Relaxed structures from a DFT study of these cases:
- the sublimation Mg2(dmamp)2(acac)2(s) → Mg2(dmamp)2(acac)2(g); molecular crystal, 1 formula unit per primitive cell
- the sublimation 1/2 Mg2(dmamp)2(acac)2(s) → MgC11H21NO3(g); molecular crystal, 1 formula unit per primitive cell
- gaseous Mg2(dmamp)2(acac)2 in the saturated vapor over solid Mg2(dmamp)2(acac)2; molecular crystal, 1 formula unit per primitive cell
- gaseous MgC11H21NO3 in the saturated vapor over solid Mg2(dmamp)2(acac)2; molecular crystal, 1 formula unit per primitive cell
- gaseous MgC11H21NO3, the monomer of Mg2(dmamp)2(acac)2; 1 formula unit per primitive cell

They can include metastable forms, forms that only their symmetry keeps from distorting, and reference structures, such as a clean host or a free molecule. Many lattices were held, and may come from another functional.

The crystal (MgC11H21NO3), relaxed in rev-vdW-DF2 with the lattice free:
{"group": "P-1", "cell": {"a": 7.144, "b": 10.18, "c": 10.502, "alpha": 104.24, "beta": 109.04, "gamma": 102.02}, "sites": [["C", "2i", 0.0166, 0.1563, 0.3332], ["C", "2i", 0.0537, 0.0162, 0.268], ["C", "2i", 0.108, 0.5589, 0.2027], ["C", "2i", 0.1155, 0.1195, 0.7512], ["C", "2i", 0.2034, 0.4396, 0.1919], ["C", "2i", 0.2577, 0.583, 0.5976], ["C", "2i", 0.263, 0.0149, 0.3712], ["C", "2i", 0.4063, 0.4656, 0.2923], ["C", "2i", 0.4128, 0.321, 0.9206], ["C", "2i", 0.454, 0.09, 0.8704], ["C", "2i", 0.4782, 0.6314, 0.7079], ["H", "2i", 0.0085, 0.8397, 0.5678], ["H", "2i", 0.0461, 0.2068, 0.7584], ["H", "2i", 0.0534, 0.4825, 0.8073], ["H", "2i", 0.0989, 0.5991, 0.1128], ["H", "2i", 0.1182, 0.8283, 0.7425], ["H", "2i", 0.15, 0.5814, 0.6526], ["H", "2i", 0.1549, 0.2469, 0.3599], ["H", "2i", 0.1569, 0.1055, 0.6565], ["H", "2i", 0.1977, 0.6488, 0.3037], ["H", "2i", 0.2146, 0.477, 0.5184], ["H", "2i", 0.2376, 0.6617, 0.5427], ["H", "2i", 0.2621, 0.0206, 0.4774], ["H", "2i", 0.2956, 0.9164, 0.3274], ["H", "2i", 0.3102, 0.3835, 0.9392], ["H", "2i", 0.3882, 0.976, 0.8507], ["H", "2i", 0.3903, 0.1067, 0.3849], ["H", "2i", 0.403, 0.8645, 0.0306], ["H", "2i", 0.445, 0.6438, 0.9809], ["H", "2i", 0.4573, 0.3413, 0.8337], ["H", "2i", 0.4825, 0.5706, 0.3758], ["H", "2i", 0.4975, 0.1006, 0.7805], ["Mg", "2i", 0.168, 0.1407, 0.0465], ["N", "2i", 0.3058, 0.1682, 0.8846], ["O", "2i", 0.057, 0.006, 0.1322], ["O", "2i", 0.0924, 0.3216, 0.0885], ["O", "2i", 0.4551, 0.2413, 0.2032]]}

A free molecule (22 C, 42 H, 2 Mg, 2 N and 6 O atoms), relaxed in rev-vdW-DF2:
74
pbc="F F F"
H -1.982 -3.244 4.308
H 1.982 3.244 -4.308
H 1.43 -3.161 4.059
H 0.975 -4.587 3.118
H 0.096 -4.212 4.637
H -4.817 -2.216 2.582
H -4.282 -0.842 3.558
H -4.177 -2.499 4.235
H -1.43 3.161 -4.059
H -0.975 4.587 -3.118
H -0.096 4.212 -4.637
H 4.282 0.842 -3.558
H 4.177 2.499 -4.235
H 4.817 2.216 -2.582
H 1.01 -0.201 -3.533
H 0.476 -1.774 -4.185
H -0.705 -0.655 -3.452
H 2.727 -1.316 -2.176
H 2.236 -2.957 -2.707
H 2.291 -2.55 -0.962
H -1.01 0.201 3.533
H -0.476 1.774 4.185
H 0.705 0.655 3.452
H -2.727 1.316 2.176
H -2.236 2.957 2.707
H -2.291 2.55 0.962
H -1.392 -4.333 0.242
H -3.007 -3.571 0.202
H -2.435 -4.523 -1.21
H -3.433 -1.701 -1.099
H -2.845 -2.43 -2.635
H -2.15 -0.887 -2.031
H 1.392 4.333 -0.242
H 3.007 3.571 -0.202
H 2.435 4.523 1.21
H 3.433 1.701 1.099
H 2.845 2.43 2.635
H 2.15 0.887 2.031
H 0.247 -3.633 -1.112
H -0.591 -3.426 -2.674
H -0.247 3.633 1.112
H 0.591 3.426 2.674
O 0.116 -2.426 1.857
O -2.511 -1.361 1.618
O -0.116 2.426 -1.857
O 2.511 1.361 -1.618
C -1.698 -2.754 3.376
C 1.698 2.754 -3.376
C -0.372 -2.932 2.927
C -2.688 -1.995 2.714
C 0.372 2.932 -2.927
C 2.688 1.995 -2.714
O 0.379 -0.741 -0.967
O -0.379 0.741 0.967
C 0.572 -3.779 3.748
C -4.068 -1.897 3.324
C -0.572 3.779 -3.748
C 4.068 1.897 -3.324
C 0.32 -1.044 -3.374
C 2.054 -2.16 -1.965
C -0.32 1.044 3.374
C -2.054 2.16 1.965
C 0.594 -1.677 -1.997
C -0.594 1.677 1.997
C -2.126 -3.827 -0.403
C -2.546 -1.865 -1.728
C 2.126 3.827 0.403
C 2.546 1.865 1.728
C -0.322 -2.914 -1.725
C 0.322 2.914 1.725
N -1.536 -2.595 -0.945
N 1.536 2.595 0.945
Mg -0.775 -1.154 0.61
Mg 0.775 1.154 -0.61

A free molecule (11 C, 21 H, 1 Mg, 1 N and 3 O atoms), relaxed in rev-vdW-DF2:
37
pbc="F F F"
H 1.408 -2.418 -3.581
H -1.604 -3.583 -2.355
H -0.6 -3.559 -3.842
H -2.028 -2.486 -3.675
H 3.984 -0.806 -1.946
H 3.519 0.278 -3.261
H 3.538 -1.494 -3.542
H -0.321 4.1 1.425
H -0.099 3.19 2.949
H 0.903 2.831 1.507
H -2.668 3.671 1.221
H -2.706 2.782 2.773
H -3.34 2.022 1.277
H -1.452 -1.803 1.2
H 0.267 -2.283 1.193
H -0.53 -1.854 2.742
H 1.978 -0.698 1.502
H 1.291 -0.186 3.082
H 1.615 1.019 1.798
H -2.06 0.234 1.896
H -0.905 0.807 3.132
O -0.974 -1.102 -1.664
O 1.557 0.154 -1.473
O -1.051 1.957 -0.05
C 1.004 -1.716 -2.852
C -0.355 -1.852 -2.505
C 1.882 -0.739 -2.338
C -1.178 -2.942 -3.143
C 3.313 -0.706 -2.813
C -0.104 3.108 1.848
C -2.557 2.68 1.684
C -1.167 2.114 1.334
C -0.473 -1.615 1.661
C 1.277 -0.005 1.989
C -1.079 0.716 2.039
N -0.076 -0.212 1.439
Mg -0.208 0.394 -0.652

A free molecule (11 C, 21 H, 1 Mg, 1 N and 3 O atoms), relaxed in rev-vdW-DF2:
37
pbc="F F F"
H -3.593 2.765 -0.239
H -2.136 2.637 2.893
H -3.452 1.457 2.934
H -3.686 3.012 2.07
H -2.174 2.314 -3.356
H -3.715 2.772 -2.558
H -3.49 1.138 -3.263
H 1.181 -3.607 1.958
H 2.714 -2.689 1.88
H 1.171 -1.874 2.295
H 1.31 -4.526 -0.253
H 2.914 -3.782 -0.529
H 1.573 -3.508 -1.69
H 1.37 0.744 -2.143
H 1.258 2.072 -0.956
H 2.844 1.3 -1.279
H 1.38 1.651 1.367
H 3.002 0.905 1.16
H 1.692 0.014 1.994
H 2.085 -1.281 -1.505
H 3.169 -1.152 -0.091
O -1.544 0.624 1.277
O -1.567 0.472 -1.55
O -0.041 -2.23 -0.025
C -2.855 1.963 -0.202
C -2.41 1.55 1.071
C -2.427 1.419 -1.43
C -2.966 2.218 2.303
C -2.997 1.958 -2.718
C 1.633 -2.648 1.664
C 1.825 -3.628 -0.625
C 1.333 -2.404 0.169
C 1.755 1.117 -1.184
C 1.912 0.707 1.175
C 2.106 -1.171 -0.409
N 1.464 0.144 -0.113
Mg -0.637 -0.452 -0.092
